Relaxed structures: F-43m GaAs(100) on R-3m LaCuO2(01-12)

6 cells of GaAs(100) on 4 of LaCuO2(01-12), with [011] along [2-1-10]; the film is strained by +1.0% and −4.1% in the plane and +1.4% along its normal. The learned potential PET-MAD placed the film on the substrate, for up to three pairs of terminations. DFT then relaxed up to 6 Å on each side of the interface, with the rest of the substrate held and the rest of the film rigid, and the same atoms of each slab alone.

The interface (48 As, 24 Cu, 48 Ga, 24 La and 48 O atoms), relaxed in r2SCAN+rVV10:
192
Lattice="-7.6638 0 0 -3.8319 -12.1079 0 0 0 53.76" pbc="T T F"
O -7.66 -7.459 7.348
O -3.828 -7.459 7.348
O -7.66 -1.405 7.348
O -3.828 -1.405 7.348
La -9.576 -6.258 7.832
La -5.744 -6.258 7.832
La -5.744 -0.204 7.832
La -1.912 -0.204 7.832
Cu -7.657 -9.144 7.923
Cu -3.825 -9.144 7.923
Cu -7.657 -3.09 7.923
Cu -3.825 -3.09 7.923
O -7.659 -10.866 8.427
O -3.827 -10.866 8.427
O -7.659 -4.812 8.427
O -3.827 -4.812 8.427
O -9.575 -6.251 10.182
O -5.743 -6.251 10.182
O -5.743 -0.198 10.182
O -1.911 -0.198 10.182
La -7.663 -10.926 10.826
La -3.832 -10.926 10.826
La -7.663 -4.872 10.826
La -3.832 -4.872 10.826
Cu -9.576 -7.923 10.851
Cu -5.744 -7.923 10.851
Cu -5.744 -1.869 10.851
Cu -1.912 -1.869 10.851
O -9.579 -9.6 11.496
O -5.747 -9.6 11.496
O -5.747 -3.546 11.496
O -1.915 -3.546 11.496
O -7.664 -11.044 13.26
O -3.832 -11.044 13.26
O -7.664 -4.99 13.26
O -3.832 -4.99 13.26
La -9.58 -9.692 13.917
La -5.748 -9.692 13.917
Cu -7.664 -6.665 13.917
Cu -3.832 -6.665 13.917
La -5.748 -3.638 13.917
La -1.916 -3.638 13.917
Cu -7.664 -0.611 13.917
Cu -3.832 -0.611 13.917
O -7.664 -8.34 14.575
O -3.832 -8.34 14.575
O -7.664 -2.286 14.575
O -3.832 -2.286 14.575
O -9.58 -9.832 16.349
O -5.748 -9.832 16.349
O -5.748 -3.777 16.349
O -1.916 -3.777 16.349
Cu -9.58 -11.506 17.006
Cu -5.748 -11.506 17.006
La -7.664 -8.479 17.006
La -3.832 -8.479 17.006
Cu -5.748 -5.452 17.006
Cu -1.916 -5.452 17.006
La -7.664 -2.425 17.006
La -3.832 -2.425 17.006
O -9.58 -7.127 17.664
O -5.748 -7.127 17.664
O -5.748 -1.073 17.664
O -1.916 -1.073 17.664
O -3.831 -2.482 19.411
O -7.664 -8.551 19.469
O -3.831 -8.592 19.455
O -7.663 -2.591 19.455
Cu -3.832 -4.143 20.025
Cu -3.831 -10.26 20.143
Cu -7.663 -10.234 20.08
La -9.617 -7.202 20.064
La -5.71 -7.203 20.064
La -5.76 -1.169 20.12
La -1.902 -1.17 20.121
Cu -7.663 -4.245 20.16
O -7.662 -11.903 20.731
O -3.833 -5.788 20.693
O -3.831 -11.945 20.772
O -7.663 -5.942 20.805
O -9.872 -7.246 22.538
O -5.455 -7.247 22.539
O -5.697 -1.354 22.512
O -1.963 -1.355 22.512
La -7.662 -11.934 23.116
Cu -9.999 -8.973 23.058
Cu -5.325 -8.973 23.061
La -7.664 -6.49 23.105
La -3.833 -5.545 23.094
Cu -5.966 -3.025 23.088
Cu -1.691 -3.025 23.091
La -7.662 -0.001 23.246
O -9.643 -10.694 23.251
O -5.679 -10.695 23.255
O -9.113 -4.683 23.803
O -6.203 -4.684 23.8
Ga -7.656 -4.366 25.142
Ga -3.825 -8.58 25.244
As -3.822 -2.587 25.927
As -7.654 -2.143 25.985
As -7.656 -10.18 26.1
As -3.822 -6.33 26.093
As -3.823 -10.739 26.197
As -7.654 -6.606 26.174
Ga -3.821 -0.354 26.568
Ga -5.772 -2.449 27.505
Ga -1.872 -2.449 27.505
Ga -5.733 -10.364 27.65
Ga -9.564 -6.444 27.602
Ga -5.744 -6.443 27.603
Ga -9.577 -10.366 27.651
As -5.732 -4.403 28.987
As -1.912 -4.404 28.987
As -5.719 -0.384 28.968
As -1.926 -0.383 28.968
As -9.585 -8.402 29.067
As -5.724 -8.401 29.068
Ga -7.655 -8.43 30.5
Ga -3.822 -8.429 30.52
Ga -7.654 -4.402 30.462
Ga -3.822 -4.387 30.469
Ga -7.654 -0.368 30.461
Ga -3.822 -0.366 30.483
As -7.654 -10.45 31.876
As -3.822 -10.45 31.876
As -7.654 -6.415 31.876
As -3.822 -6.415 31.876
As -7.654 -2.379 31.876
As -3.822 -2.379 31.876
Ga -9.57 -10.451 33.347
Ga -5.738 -10.451 33.347
Ga -9.57 -6.415 33.347
Ga -5.738 -6.415 33.347
Ga -5.738 -2.379 33.347
Ga -1.906 -2.379 33.347
As -9.57 -8.432 34.74
As -5.738 -8.432 34.74
As -5.738 -4.397 34.74
As -1.906 -4.397 34.74
As -5.738 -0.361 34.74
As -1.906 -0.361 34.74
Ga -7.654 -8.433 36.211
Ga -3.822 -8.433 36.211
Ga -7.654 -4.397 36.211
Ga -3.822 -4.397 36.211
Ga -7.654 -0.361 36.211
Ga -3.822 -0.361 36.211
As -7.654 -10.45 37.605
As -3.822 -10.45 37.605
As -7.654 -6.415 37.605
As -3.822 -6.415 37.605
As -7.654 -2.379 37.605
As -3.822 -2.379 37.605
Ga -9.57 -10.451 39.076
Ga -5.738 -10.451 39.076
Ga -9.57 -6.415 39.076
Ga -5.738 -6.415 39.076
Ga -5.738 -2.379 39.076
Ga -1.906 -2.379 39.076
As -9.57 -8.432 40.469
As -5.738 -8.432 40.469
As -5.738 -4.397 40.469
As -1.906 -4.397 40.469
As -5.738 -0.361 40.469
As -1.906 -0.361 40.469
Ga -7.654 -8.433 41.94
Ga -3.822 -8.433 41.94
Ga -7.654 -4.397 41.94
Ga -3.822 -4.397 41.94
Ga -7.654 -0.361 41.94
Ga -3.822 -0.361 41.94
As -3.823 -10.458 43.321
As -7.655 -10.444 43.32
As -7.654 -6.422 43.321
As -3.823 -6.408 43.32
As -7.655 -2.372 43.32
As -3.823 -2.386 43.321
Ga -5.74 -10.45 44.82
Ga -9.57 -10.448 44.821
Ga -9.572 -6.415 44.82
Ga -5.738 -6.412 44.821
Ga -5.74 -2.379 44.82
Ga -1.906 -2.376 44.821
As -9.918 -8.43 46.304
As -5.391 -8.432 46.307
As -6.086 -4.394 46.304
As -1.559 -4.396 46.307
As -5.391 -0.36 46.307
As -2.254 -0.358 46.304
Ga -7.653 -8.434 46.447
Ga -3.821 -4.398 46.447
Ga -7.653 -0.362 46.447

The strained slab of F-43m GaAs(100) alone (48 As and 48 Ga atoms), relaxed in r2SCAN+rVV10:
96
Lattice="-7.6638 0 0 -3.8319 -12.1079 0 0 0 33.6" pbc="T T F"
Ga -3.826 -8.414 6.501
Ga -7.658 -4.378 6.501
Ga -3.825 -0.342 6.501
As -3.824 -10.705 6.623
As -7.657 -10.157 6.622
As -7.656 -6.67 6.622
As -3.825 -6.121 6.622
As -3.824 -2.634 6.623
As -7.657 -2.085 6.622
Ga -9.572 -10.432 8.191
Ga -5.74 -10.432 8.19
Ga -9.572 -6.396 8.189
Ga -5.74 -6.396 8.19
Ga -5.741 -2.36 8.189
Ga -1.908 -2.36 8.19
As -9.572 -8.413 9.609
As -5.737 -8.414 9.609
As -5.74 -4.377 9.609
As -1.906 -4.378 9.609
As -5.737 -0.342 9.609
As -1.908 -0.342 9.609
Ga -7.655 -8.414 11.081
Ga -3.823 -8.414 11.083
Ga -7.655 -4.378 11.083
Ga -3.823 -4.378 11.081
Ga -7.655 -0.342 11.081
Ga -3.823 -0.342 11.083
As -7.654 -10.432 12.473
As -3.822 -10.432 12.473
As -7.654 -6.396 12.473
As -3.822 -6.396 12.473
As -7.654 -2.36 12.473
As -3.822 -2.36 12.473
Ga -9.569 -10.432 13.945
Ga -5.738 -10.432 13.945
Ga -9.569 -6.396 13.945
Ga -5.738 -6.396 13.945
Ga -5.738 -2.36 13.945
Ga -1.906 -2.36 13.945
As -9.57 -8.414 15.338
As -5.738 -8.414 15.338
As -5.738 -4.378 15.338
As -1.906 -4.378 15.338
As -5.738 -0.342 15.338
As -1.906 -0.342 15.338
Ga -7.654 -8.414 16.809
Ga -3.822 -8.414 16.809
Ga -7.654 -4.378 16.809
Ga -3.822 -4.378 16.809
Ga -7.654 -0.342 16.809
Ga -3.822 -0.342 16.809
As -7.654 -10.432 18.202
As -3.822 -10.432 18.202
As -7.654 -6.396 18.202
As -3.822 -6.396 18.202
As -7.654 -2.36 18.202
As -3.822 -2.36 18.202
Ga -9.569 -10.432 19.673
Ga -5.738 -10.432 19.673
Ga -9.569 -6.396 19.673
Ga -5.738 -6.396 19.673
Ga -5.738 -2.36 19.673
Ga -1.906 -2.36 19.673
As -9.57 -8.414 21.067
As -5.738 -8.414 21.067
As -5.738 -4.378 21.067
As -1.906 -4.378 21.067
As -5.738 -0.342 21.067
As -1.906 -0.342 21.067
Ga -7.654 -8.414 22.538
Ga -3.822 -8.414 22.538
Ga -7.654 -4.378 22.538
Ga -3.822 -4.378 22.538
Ga -7.654 -0.342 22.538
Ga -3.822 -0.342 22.538
As -7.655 -10.425 23.917
As -3.822 -10.439 23.919
As -7.654 -6.403 23.919
As -3.823 -6.389 23.917
As -7.655 -2.353 23.917
As -3.822 -2.367 23.919
Ga -9.57 -10.43 25.419
Ga -5.74 -10.432 25.418
Ga -9.572 -6.396 25.418
Ga -5.738 -6.394 25.419
Ga -5.74 -2.36 25.418
Ga -1.906 -2.358 25.419
As -9.918 -8.411 26.902
As -5.391 -8.413 26.905
As -6.086 -4.375 26.902
As -1.559 -4.377 26.905
As -5.391 -0.341 26.905
As -2.254 -0.339 26.902
Ga -7.653 -8.415 27.045
Ga -3.821 -4.379 27.045
Ga -7.653 -0.344 27.045

The interface (48 As, 24 Cu, 48 Ga, 24 La and 48 O atoms), relaxed in r2SCAN+rVV10:
192
Lattice="-7.6638 0 0 -3.8319 -12.1079 0 0 0 56" pbc="T T F"
O -7.66 -7.459 7.239
O -3.828 -7.459 7.239
O -7.66 -1.405 7.239
O -3.828 -1.405 7.239
La -9.576 -6.258 7.723
La -5.744 -6.258 7.723
La -5.744 -0.204 7.723
La -1.912 -0.204 7.723
Cu -7.657 -9.144 7.815
Cu -3.825 -9.144 7.815
Cu -7.657 -3.09 7.815
Cu -3.825 -3.09 7.815
O -7.659 -10.866 8.319
O -3.827 -10.866 8.319
O -7.659 -4.812 8.319
O -3.827 -4.812 8.319
O -9.575 -6.251 10.073
O -5.743 -6.251 10.073
O -5.743 -0.198 10.073
O -1.911 -0.198 10.073
La -7.663 -10.926 10.717
La -3.832 -10.926 10.717
Cu -9.576 -7.923 10.743
Cu -5.744 -7.923 10.743
La -7.663 -4.872 10.717
La -3.832 -4.872 10.717
Cu -5.744 -1.869 10.743
Cu -1.912 -1.869 10.743
O -9.579 -9.6 11.388
O -5.747 -9.6 11.388
O -5.747 -3.546 11.388
O -1.915 -3.546 11.388
O -7.664 -11.044 13.151
O -3.832 -11.044 13.151
O -7.664 -4.99 13.151
O -3.832 -4.99 13.151
La -9.58 -9.692 13.809
La -5.748 -9.692 13.809
Cu -7.664 -6.665 13.809
Cu -3.832 -6.665 13.809
La -5.748 -3.638 13.809
La -1.916 -3.638 13.809
Cu -7.664 -0.611 13.809
Cu -3.832 -0.611 13.809
O -7.664 -8.34 14.466
O -3.832 -8.34 14.466
O -7.664 -2.286 14.466
O -3.832 -2.286 14.466
O -9.58 -9.832 16.24
O -5.748 -9.832 16.24
O -5.748 -3.777 16.24
O -1.916 -3.777 16.24
Cu -9.58 -11.506 16.898
Cu -5.748 -11.506 16.898
La -7.664 -8.479 16.898
La -3.832 -8.479 16.898
Cu -5.748 -5.452 16.898
Cu -1.916 -5.452 16.898
La -7.664 -2.425 16.898
La -3.832 -2.425 16.898
O -9.58 -7.127 17.555
O -5.748 -7.127 17.555
O -5.748 -1.073 17.555
O -1.916 -1.073 17.555
O -7.654 -2.561 19.333
O -3.84 -2.559 19.332
O -7.67 -8.562 19.35
O -3.822 -8.564 19.351
Cu -7.649 -10.236 20.009
Cu -3.843 -10.237 20.012
La -9.578 -7.191 20.003
La -5.745 -7.211 19.977
La -1.915 -1.212 20.007
La -5.747 -1.149 19.974
Cu -7.637 -4.198 20.065
Cu -3.855 -4.196 20.063
O -7.633 -11.92 20.645
O -3.86 -11.92 20.65
O -7.652 -5.859 20.76
O -3.838 -5.856 20.758
O -5.745 -1.363 22.318
O -5.739 -7.443 22.353
O -9.579 -7.282 22.428
O -1.915 -1.404 22.414
Cu -9.581 -9.027 22.836
Cu -5.747 -3.071 22.858
La -11.467 -12.038 23.042
La -7.687 -12.031 23.037
Cu -5.737 -9.129 23.035
La -7.584 -6.091 23.116
La -3.901 -6.078 23.116
Cu -1.909 -3.003 23.162
O -9.58 -10.735 23.251
O -5.744 -10.871 23.448
O -5.747 -4.763 23.412
O -1.903 -4.663 23.877
As -5.71 -8.121 25.359
As -5.715 -1.348 25.552
As -1.891 -5.217 25.668
Ga -7.169 -4.535 26.786
Ga -4.257 -4.536 26.794
Ga -7.16 -8.459 27.181
Ga -4.26 -8.459 27.183
Ga -7.225 -0.548 27.176
Ga -4.202 -0.548 27.175
As -7.628 -10.56 28.355
As -3.789 -10.559 28.357
As -7.661 -6.449 28.401
As -3.758 -6.449 28.404
As -7.684 -2.598 28.358
As -3.738 -2.596 28.358
Ga -5.712 -2.492 29.803
Ga -5.709 -10.64 29.87
Ga -9.54 -10.538 29.88
Ga -5.71 -6.553 29.857
Ga -9.541 -6.528 29.896
Ga -1.879 -2.565 29.89
As -5.71 -8.585 31.245
As -5.71 -4.51 31.241
As -5.71 -0.485 31.239
As -9.542 -8.543 31.274
As -1.878 -4.54 31.295
As -1.878 -0.533 31.263
Ga -7.626 -8.565 32.732
Ga -3.794 -8.565 32.732
Ga -7.626 -4.529 32.732
Ga -3.794 -4.529 32.732
Ga -7.626 -0.493 32.732
Ga -3.794 -0.493 32.732
As -7.626 -10.582 34.126
As -3.794 -10.582 34.126
As -7.626 -6.546 34.126
As -3.794 -6.546 34.126
As -7.626 -2.51 34.126
As -3.794 -2.51 34.126
Ga -9.541 -10.583 35.597
Ga -5.71 -10.583 35.597
Ga -9.541 -6.547 35.597
Ga -5.71 -6.547 35.597
Ga -5.71 -2.511 35.597
Ga -1.878 -2.511 35.597
As -9.542 -8.565 36.99
As -5.71 -8.565 36.99
As -5.71 -4.529 36.99
As -1.878 -4.529 36.99
As -5.71 -0.493 36.99
As -1.878 -0.493 36.99
Ga -7.626 -8.565 38.461
Ga -3.794 -8.565 38.461
Ga -7.626 -4.529 38.461
Ga -3.794 -4.529 38.461
Ga -7.626 -0.493 38.461
Ga -3.794 -0.493 38.461
As -7.626 -10.582 39.855
As -3.794 -10.582 39.855
As -7.626 -6.546 39.855
As -3.794 -6.546 39.855
As -7.626 -2.51 39.855
As -3.794 -2.51 39.855
Ga -9.541 -10.583 41.326
Ga -5.71 -10.583 41.326
Ga -9.541 -6.547 41.326
Ga -5.71 -6.547 41.326
Ga -5.71 -2.511 41.326
Ga -1.878 -2.511 41.326
As -9.542 -8.565 42.719
As -5.71 -8.565 42.719
As -5.71 -4.529 42.719
As -1.878 -4.529 42.719
As -5.71 -0.493 42.719
As -1.878 -0.493 42.719
Ga -7.604 -8.56 44.193
Ga -3.816 -8.56 44.195
Ga -7.648 -4.524 44.195
Ga -3.772 -4.524 44.193
Ga -7.604 -0.488 44.193
Ga -3.816 -0.488 44.195
As -7.625 -10.578 45.614
As -3.791 -10.58 45.61
As -7.623 -6.544 45.61
As -3.793 -6.542 45.614
As -7.625 -2.506 45.614
As -3.791 -2.508 45.61
Ga -5.707 -11.092 46.995
Ga -9.542 -10.07 47.003
Ga -9.539 -7.056 46.995
Ga -5.71 -6.034 47.003
Ga -5.707 -3.02 46.995
Ga -1.878 -1.998 47.003
As -9.573 -8.557 48.779
As -5.741 -4.521 48.779
As -1.909 -0.485 48.779

The strained slab of F-43m GaAs(100) alone (48 As and 48 Ga atoms), relaxed in r2SCAN+rVV10:
96
Lattice="-7.6638 0 0 -3.8319 -12.1079 0 0 0 38.4" pbc="T T F"
As -5.702 -8.595 7.422
As -1.87 -4.559 7.422
As -5.702 -0.521 7.422
Ga -7.16 -8.529 9.231
Ga -4.246 -8.529 9.233
Ga -8.078 -4.493 9.234
Ga -3.328 -4.492 9.232
Ga -7.16 -0.457 9.232
Ga -4.246 -0.456 9.234
As -7.624 -10.546 10.573
As -3.779 -10.547 10.574
As -7.611 -6.512 10.574
As -3.793 -6.511 10.572
As -7.625 -2.475 10.573
As -3.779 -2.475 10.574
Ga -5.702 -10.565 12.058
Ga -9.533 -10.539 12.072
Ga -9.535 -6.529 12.058
Ga -5.701 -6.503 12.071
Ga -5.703 -2.493 12.058
Ga -1.869 -2.467 12.072
As -9.533 -8.531 13.461
As -5.701 -8.536 13.454
As -5.701 -4.495 13.461
As -1.869 -4.5 13.454
As -5.701 -0.464 13.454
As -1.869 -0.459 13.461
Ga -7.617 -8.532 14.928
Ga -3.785 -8.532 14.928
Ga -7.617 -4.496 14.928
Ga -3.785 -4.496 14.928
Ga -7.617 -0.46 14.928
Ga -3.785 -0.46 14.928
As -7.617 -10.55 16.322
As -3.785 -10.55 16.322
As -7.617 -6.513 16.322
As -3.785 -6.513 16.322
As -7.617 -2.478 16.322
As -3.785 -2.478 16.322
Ga -9.533 -10.55 17.793
Ga -5.701 -10.55 17.793
Ga -9.533 -6.514 17.793
Ga -5.701 -6.514 17.793
Ga -5.701 -2.478 17.793
Ga -1.869 -2.478 17.793
As -9.533 -8.531 19.186
As -5.701 -8.531 19.186
As -5.701 -4.495 19.186
As -1.869 -4.495 19.186
As -5.701 -0.46 19.186
As -1.869 -0.46 19.186
Ga -7.617 -8.532 20.657
Ga -3.785 -8.532 20.657
Ga -7.617 -4.496 20.657
Ga -3.785 -4.496 20.657
Ga -7.617 -0.46 20.657
Ga -3.785 -0.46 20.657
As -7.617 -10.55 22.051
As -3.785 -10.55 22.051
As -7.617 -6.513 22.051
As -3.785 -6.513 22.051
As -7.617 -2.478 22.051
As -3.785 -2.478 22.051
Ga -9.533 -10.55 23.522
Ga -5.701 -10.55 23.522
Ga -9.533 -6.514 23.522
Ga -5.701 -6.514 23.522
Ga -5.701 -2.478 23.522
Ga -1.869 -2.478 23.522
As -9.533 -8.531 24.915
As -5.701 -8.531 24.915
As -5.701 -4.495 24.915
As -1.869 -4.495 24.915
As -5.701 -0.46 24.915
As -1.869 -0.46 24.915
Ga -7.595 -8.527 26.389
Ga -3.808 -8.527 26.391
Ga -7.639 -4.491 26.391
Ga -3.763 -4.491 26.389
Ga -7.595 -0.455 26.389
Ga -3.808 -0.455 26.391
As -7.616 -10.545 27.81
As -3.782 -10.547 27.806
As -7.614 -6.511 27.806
As -3.784 -6.509 27.81
As -7.616 -2.473 27.81
As -3.782 -2.475 27.806
Ga -5.698 -11.059 29.191
Ga -9.533 -10.037 29.199
Ga -9.53 -7.023 29.191
Ga -5.702 -6.001 29.199
Ga -5.698 -2.987 29.191
Ga -1.87 -1.965 29.199
As -9.564 -8.524 30.975
As -5.732 -4.488 30.975
As -1.9 -0.452 30.975
